Relaxed surfaces of BaBiO3 (Fm-3m)

Miller indices refer to the conventional cell with roughly a = 8.7 Å. A slab's termination, or an adsorbate's site, needn't be the most stable one. Unless it was free, the lattice is the bulk crystal's, which may come from another functional.

A (110) slab (8 Ba, 8 Bi and 24 O atoms), relaxed in r2SCAN with the first 16 atoms held:
40
Lattice="6.1817 0 0 0 8.7422 0 0 0 28.2647" pbc="T T F"
Bi 3.091 0 12.587
O 3.091 2.114 12.587
Ba 0 2.186 12.587
Bi 3.091 4.371 12.587
Ba 0 6.557 12.587
O 3.091 6.628 12.587
O 1.596 0 14.082
O 4.586 0 14.082
O 1.495 4.371 14.183
O 4.687 4.371 14.183
Bi 0 0 15.678
Ba 3.091 2.186 15.678
O 0 2.257 15.678
Bi 0 4.371 15.678
O 0 6.485 15.678
Ba 3.091 6.557 15.678
O 4.558 4.371 8.459
O 2.305 0 8.57
Bi 0.421 0 9.366
Ba 3.353 2.144 9.565
Bi 0.019 4.371 9.622
Ba 3.353 6.598 9.565
O 0.159 2.265 9.702
O 0.159 6.477 9.702
O 1.945 4.371 10.473
O 4.443 0 11.031
O 1.285 0 11.316
O 5.121 4.371 11.39
O 4.151 0 16.875
O 1.806 4.371 16.948
O 4.829 4.371 17.233
O 1.146 0 17.791
Bi 3.072 0 18.643
O 2.931 2.106 18.562
O 2.931 6.636 18.562
Ba 5.92 2.227 18.7
Ba 5.92 6.515 18.7
Bi 2.67 4.371 18.898
O 0.786 4.371 19.695
O 4.714 0 19.806

A (111) slab (12 Ba, 12 Bi and 36 O atoms), relaxed in r2SCAN with the first 22 atoms held:
60
Lattice="6.1817 0 0 0 10.707 0 0 0 30.942" pbc="T T F"
Bi 0 3.569 12.947
Bi 3.091 8.922 12.947
Ba 3.091 1.784 14.209
Ba 0 7.138 14.209
O 0 1.726 14.251
O 1.596 4.49 14.251
O 4.586 4.49 14.251
O 3.091 7.08 14.251
O 1.495 9.844 14.251
O 4.687 9.844 14.251
Bi 0 0 15.471
Bi 3.091 5.353 15.471
O 1.495 0.863 16.691
O 4.687 0.863 16.691
Ba 0 3.569 16.733
O 3.091 3.627 16.691
O 1.596 6.216 16.691
O 4.586 6.216 16.691
Ba 3.091 8.922 16.733
O 0 8.981 16.691
Bi 3.091 1.784 17.995
Bi 0 7.138 17.995
Bi 0 10.593 8.183
O 0 8.627 8.726
O 3.091 3.052 8.895
Ba 0 3.882 9.326
Ba 3.091 8.347 9.272
O 1.536 0.309 9.498
O 4.646 0.309 9.498
O 1.536 6.117 9.51
O 4.645 6.117 9.51
Bi 3.091 1.696 10.35
Bi 0 7.119 10.428
O 1.56 2.789 11.414
O 4.621 2.789 11.414
O 1.455 8.246 11.499
O 4.726 8.246 11.499
Ba 3.091 5.207 11.573
Ba 0 0.001 11.83
O 3.091 0.343 11.932
O 0 5.594 11.926
O 0 5.113 19.016
O 3.091 10.364 19.01
Ba 0 10.706 19.112
O 1.455 2.461 19.443
O 4.726 2.461 19.443
Ba 3.091 5.5 19.369
O 1.56 7.918 19.528
O 4.621 7.918 19.528
Bi 0 3.588 20.514
Bi 3.091 9.011 20.592
O 1.536 4.59 21.432
O 4.645 4.59 21.432
O 1.536 10.398 21.444
O 4.646 10.398 21.444
Ba 0 6.825 21.616
Ba 3.091 2.36 21.67
O 3.091 7.655 22.047
O 0 2.08 22.216
Bi 0 0.114 22.759

A (311) slab (16 Ba, 16 Bi and 48 O atoms), relaxed in r2SCAN with the first 26 atoms held:
80
Lattice="10.707 0 0 3.569 11.837 0 0 0 26.3435" pbc="T T F"
O 11.57 2.968 11.26
O 13.354 8.887 11.26
Bi 7.138 1.076 11.854
Bi 8.922 6.995 11.854
O 4.49 5.103 12.448
O 6.275 11.021 12.448
Ba 3.569 2.152 12.513
O 8.981 2.187 12.534
O 9.844 5.05 12.534
Ba 5.353 8.071 12.513
O 10.765 8.106 12.534
O 11.628 10.968 12.534
Bi 10.707 3.228 13.172
Bi 12.491 9.147 13.172
O 0.863 1.407 13.809
O 1.726 4.269 13.809
Ba 7.138 4.304 13.831
O 2.648 7.325 13.809
O 3.511 10.188 13.809
Ba 8.922 10.223 13.831
O 6.216 1.354 13.896
O 8.001 7.272 13.896
Bi 3.569 5.38 14.49
Bi 5.353 11.299 14.49
O 9.844 3.488 15.084
O 11.628 9.407 15.084
Bi 10.781 6.422 8.02
O 8.259 10.63 8.846
O 6.447 4.311 8.863
Ba 5.249 1.656 8.988
O 10.441 1.829 8.97
Ba 6.824 7.586 8.953
O 12.959 10.479 8.98
O 11.273 4.764 9.106
O 12.041 7.595 9.121
Bi 1.535 2.706 9.195
Bi 3.271 8.76 9.173
O 9.24 6.84 9.312
O 7.733 0.911 9.946
O 5.383 9.652 9.95
O 2.788 0.876 10.036
Ba 8.835 3.633 9.962
O 4.58 6.663 10.033
Ba 10.641 9.871 9.971
O 3.721 3.629 10.114
Bi 5.364 4.813 10.529
Bi 7.063 10.792 10.493
Ba 10.533 0.051 10.856
Ba 1.973 5.865 11.236
O 7.071 5.914 11.322
O 7.901 8.911 11.252
O 5.313 0.061 11.401
O 6.227 2.949 11.465
O 3.609 0.477 14.943
O 6.264 9.426 14.879
O 5.421 6.461 15.022
O 4.591 3.465 15.092
Ba 10.518 6.51 15.108
Ba 9.097 0.488 15.488
Bi 7.127 7.562 15.815
Bi 5.428 1.583 15.85
O 8.771 8.746 16.229
O 7.911 5.712 16.311
O 9.703 11.499 16.308
Ba 1.851 2.504 16.372
O 7.109 2.723 16.394
Ba 3.657 8.743 16.382
O 4.759 11.464 16.397
O 3.251 5.535 17.032
Bi 10.957 9.669 17.149
Bi 9.221 3.615 17.17
O 11.158 4.78 17.222
O 11.925 7.611 17.238
O 10.239 1.896 17.363
Ba 5.667 4.789 17.391
O 12.757 10.546 17.374
Ba 7.242 10.719 17.355
O 4.232 1.745 17.498
O 6.044 8.064 17.481
Bi 12.418 5.953 18.323

A (210) slab (12 Ba, 12 Bi and 36 O atoms), relaxed in r2SCAN with the first 24 atoms held:
60
Lattice="8.7422 0 0 -4.3711 9.7741 0 0 0 27.593" pbc="T T F"
Ba 2.186 0.977 11.842
Ba 6.557 0.977 11.842
O 0 5.8 11.81
O 4.371 5.929 11.874
O 0 2.964 12.755
O -2.257 7.819 12.819
Bi 0 7.819 12.819
O 2.257 7.819 12.819
Bi 4.371 7.819 12.819
O 4.371 2.9 12.883
O 4.371 0.064 13.829
Ba -2.186 4.887 13.797
Ba 2.186 4.887 13.797
O 4.371 9.71 13.764
O 4.371 6.874 14.71
Bi 0 1.955 14.774
O 2.257 1.955 14.774
Bi 4.371 1.955 14.774
O 6.485 1.955 14.774
O 0 6.81 14.838
O 4.371 3.846 15.719
O 0 3.974 15.783
Ba -2.186 8.797 15.751
Ba 2.186 8.797 15.751
Ba 6.688 2.96 8.427
O 4.305 7.564 8.583
Bi -4.282 9.579 8.937
Bi 4.356 0.04 9.003
O 6.568 0.4 8.989
O 4.683 4.619 9.106
O -0.362 4.906 9.095
O -2.124 9.415 9.576
Ba -2.307 6.717 9.929
Ba 2.336 6.73 9.925
O -0.036 2.069 10.032
O 4.361 1.783 10.254
O 0.368 8.565 10.621
Bi 4.365 3.833 10.929
Bi 0.042 3.932 10.868
O 4.186 8.995 11.032
O 2.236 4.048 11.106
O 6.512 3.768 11.151
O 2.23 6.006 16.442
O -2.236 5.726 16.487
O 4.556 0.78 16.561
Bi -0.042 5.842 16.725
Bi 4.377 5.941 16.664
O -0.368 1.209 16.972
O 4.382 7.991 17.339
O 0.036 7.705 17.561
Ba 6.406 3.044 17.668
Ba 2.307 3.058 17.664
O 2.124 0.359 18.017
O 0.362 4.868 18.498
O 4.059 5.155 18.487
O 2.174 9.374 18.604
Bi 4.387 9.734 18.59
Bi 4.282 0.195 18.656
O 4.437 2.211 19.01
Ba 2.054 6.814 19.166
